Relaxed crystal structures

Mn3Fe2Ti3O12 (P1), relaxed in r2SCAN+U:
{"group": "P1", "cell": {"a": 5.123, "b": 8.902, "c": 5.56, "alpha": 122.41, "beta": 89.99, "gamma": 90.06}, "sites": [["Ti", "1a", 0, 0.1475, 0.4425], ["Ti", "1a", 0.493, 0.6569, 0.4355], ["Ti", "1a", 0.4934, 0.3606, 0.5549], ["Fe", "1a", 0.0002, 0.8578, 0.5652], ["Fe", "1a", -0.0077, 0.6504, 0.9312], ["Mn", "1a", 0.5015, 0.1461, 0.9145], ["Mn", "1a", -0.0034, 0.3632, 0.0844], ["Mn", "1a", 0.4992, 0.8686, 0.0749], ["O", "1a", 0.3042, 0.2631, 0.7284], ["O", "1a", 0.8284, 0.4115, 0.7387], ["O", "1a", 0.8664, 0.099, 0.7335], ["O", "1a", 0.8076, 0.7489, 0.7398], ["O", "1a", 0.3457, 0.8931, 0.7287], ["O", "1a", 0.3343, 0.5903, 0.7306], ["O", "1a", 0.6966, 0.7408, 0.2516], ["O", "1a", 0.1707, 0.6124, 0.2447], ["O", "1a", 0.124, 0.9121, 0.2451], ["O", "1a", 0.1974, 0.2439, 0.2651], ["O", "1a", 0.6736, 0.1215, 0.2717], ["O", "1a", 0.6215, 0.423, 0.27]]}

Mn2Fe3Ti3O12 (P1), relaxed in r2SCAN+U:
{"group": "P1", "cell": {"a": 5.108, "b": 8.895, "c": 5.523, "alpha": 122.07, "beta": 89.45, "gamma": 90.15}, "sites": [["Ti", "1a", 0, 0.1475, 0.4425], ["Ti", "1a", 0.4864, 0.6573, 0.4358], ["Ti", "1a", 0.4934, 0.3604, 0.5563], ["Fe", "1a", -0.0058, 0.8601, 0.5675], ["Fe", "1a", -0.0124, 0.6507, 0.9324], ["Fe", "1a", 0.5019, 0.1465, 0.9253], ["Mn", "1a", -0.0064, 0.3635, 0.0832], ["Mn", "1a", 0.4968, 0.8713, 0.0739], ["O", "1a", 0.2995, 0.2603, 0.7278], ["O", "1a", 0.8271, 0.411, 0.7376], ["O", "1a", 0.8538, 0.1, 0.7387], ["O", "1a", 0.8034, 0.7491, 0.7405], ["O", "1a", 0.3404, 0.8926, 0.727], ["O", "1a", 0.33, 0.5884, 0.7288], ["O", "1a", 0.6933, 0.7415, 0.2503], ["O", "1a", 0.1664, 0.6122, 0.2439], ["O", "1a", 0.1208, 0.9133, 0.2477], ["O", "1a", 0.2014, 0.2398, 0.256], ["O", "1a", 0.6739, 0.1221, 0.2732], ["O", "1a", 0.6195, 0.4237, 0.2697]]}

Fe2TiVO6 (P1), relaxed in r2SCAN+U:
{"group": "P1", "cell": {"a": 5.012, "b": 5.07, "c": 5.449, "alpha": 116.2, "beta": 90.1, "gamma": 118.83}, "sites": [["Fe", "1a", 0, 0, 0], ["Fe", "1a", 0.2895, 0.5748, 0.8678], ["Ti", "1a", 0.5033, 0.0071, 0.4937], ["V", "1a", 0.796, 0.5814, 0.3798], ["O", "1a", 0.0745, 0.5142, 0.2069], ["O", "1a", 0.2016, 0.0681, 0.6716], ["O", "1a", 0.4254, 0.1369, 0.2095], ["O", "1a", 0.5997, 0.7962, 0.6619], ["O", "1a", 0.6811, 0.7727, 0.1854], ["O", "1a", 0.872, 0.4543, 0.6678]]}

Mn2CrTiO6 (P1), relaxed in r2SCAN+U:
{"group": "P1", "cell": {"a": 5.011, "b": 5.117, "c": 5.349, "alpha": 63.88, "beta": 89.53, "gamma": 61.45}, "sites": [["Mn", "1a", 0, 0, 0], ["Mn", "1a", 0.2686, 0.4545, 0.8531], ["Cr", "1a", 0.7756, 0.4439, 0.367], ["Ti", "1a", 0.4797, 0.0374, 0.4594], ["O", "1a", 0.0671, 0.2765, 0.1503], ["O", "1a", 0.175, 0.2675, 0.6388], ["O", "1a", 0.4046, 0.5168, 0.1548], ["O", "1a", 0.5272, 0.5964, 0.6288], ["O", "1a", 0.6673, 0.9153, 0.1743], ["O", "1a", 0.8416, 0.9738, 0.6327]]}
